Relaxed point defects in HfMoN (P4/nmm)

Each is one defect in a periodic cell, named by the atoms that it adds and removes. Nearby atoms may have rearranged, and its site needn't be the most stable one. Unless it was free, the lattice is the bulk crystal's, which may come from another functional.

O in place of one N atom (Hf20Mo20N19O), relaxed in r2SCAN:
60
Lattice="-9.5346 -3.1782 0 3.1782 -9.5346 0 3.1782 6.3564 7.807" pbc="T T T"
N -3.968 -10.331 1.011
N -7.151 -7.151 1.009
N -3.962 -7.142 1
N -0.804 -7.14 1
N 2.385 -7.146 1.011
N -7.152 -3.977 1.011
N -3.964 -3.984 1
N -0.805 -3.982 1
N -3.973 -0.795 1.009
N -0.799 -0.793 1.011
Hf -5.561 -8.74 1.241
Hf -2.383 -8.736 1.232
Hf 0.795 -8.739 1.241
Hf -5.557 -5.563 1.232
Hf 0.79 -5.561 1.232
Hf -8.74 -2.384 1.239
Hf -5.562 -2.385 1.241
Hf -2.385 -2.388 1.232
Hf 0.793 -2.383 1.241
Hf -2.384 -5.562 1.337
Mo -3.972 -7.154 3.229
Mo -0.792 -7.15 3.229
Mo 2.387 -7.153 3.231
Mo -3.975 -3.973 3.229
Mo -0.795 -3.97 3.229
Mo 2.384 -3.973 3.227
Mo -7.153 -0.798 3.231
Mo -3.973 -0.795 3.227
Mo -0.792 -0.792 3.231
Mo 2.381 -0.792 3.231
Mo -5.564 -5.561 4.571
Mo -2.384 -5.562 4.578
Mo 0.796 -5.563 4.571
Mo 3.972 -5.566 4.576
Mo -5.566 -2.382 4.576
Mo -2.383 -2.382 4.571
Mo 0.796 -2.38 4.576
Mo -5.563 0.793 4.571
Mo -2.38 0.793 4.576
Mo 0.795 0.795 4.594
Hf -3.963 -3.97 6.57
Hf -0.792 -3.982 6.57
Hf 2.384 -3.973 6.569
Hf 5.559 -3.963 6.57
Hf -3.973 -0.795 6.569
Hf -0.823 -0.827 6.553
Hf 2.416 -0.823 6.553
Hf -3.982 2.381 6.57
Hf -0.827 2.412 6.553
Hf 2.412 2.416 6.553
N -2.384 -5.562 6.8
N 0.803 -5.574 6.792
N -2.372 -2.376 6.792
N 0.797 -2.374 6.794
N 3.965 -2.372 6.792
N -5.574 0.787 6.792
N -2.374 0.792 6.794
N 3.963 0.797 6.794
N 0.792 3.963 6.794
O 0.795 0.795 6.852

One interstitial H atom (HHf16Mo16N16), relaxed in r2SCAN with the lattice free:
49
Lattice="-6.3487 -6.3495 -0.0007 6.3487 -0.001 -7.8458 25.3948 -0.0019 -15.6915" pbc="T T T"
Mo 24.621 -3.98 -20.337
Mo 27.789 -0.833 -20.279
Mo 19.861 -5.59 -18.925
Mo 23.034 -2.411 -18.93
Hf 18.272 -4.001 -16.928
Hf 21.446 -3.998 -16.923
Hf 21.45 -0.823 -16.927
Hf 24.621 -0.82 -16.928
N 16.685 -5.583 -16.689
N 19.859 -5.583 -16.689
N 19.859 -2.407 -16.696
N 23.031 -2.407 -16.688
N 15.097 -3.997 -14.665
N 18.272 -3.99 -14.682
N 18.272 -0.82 -14.667
N 21.447 -0.822 -14.663
Hf 13.515 -5.587 -14.42
Hf 16.686 -5.585 -14.432
Hf 16.682 -2.409 -14.438
Hf 19.862 -2.409 -14.438
Mo 11.923 -3.997 -12.432
Mo 15.095 -4.001 -12.433
Mo 15.104 -0.832 -12.433
Mo 18.272 -0.825 -12.434
Mo 7.197 -5.599 -11.07
Mo 10.334 -5.589 -11.079
Mo 10.337 -2.413 -11.081
Mo 13.51 -2.413 -11.081
Hf 8.749 -3.997 -9.077
Hf 8.745 -0.822 -9.081
Hf 11.923 -0.828 -9.066
Hf 5.574 -3.975 -9.018
N 10.336 -2.407 -8.85
N 3.987 -5.584 -8.835
N 7.162 -5.584 -8.835
N 7.164 -2.406 -8.842
N 2.4 -3.996 -6.819
N 5.574 -3.994 -6.81
N 5.574 -0.823 -6.821
N 8.748 -0.821 -6.817
Hf 0.811 -5.584 -6.586
Hf 3.983 -5.586 -6.575
Hf 3.985 -2.405 -6.578
Hf 7.164 -2.405 -6.578
Mo 2.403 -4 -4.587
Mo 5.574 -0.836 -4.592
Mo -2.397 -5.598 -3.224
Mo 0.813 -2.409 -3.238
H -0.774 -4.759 -2.983
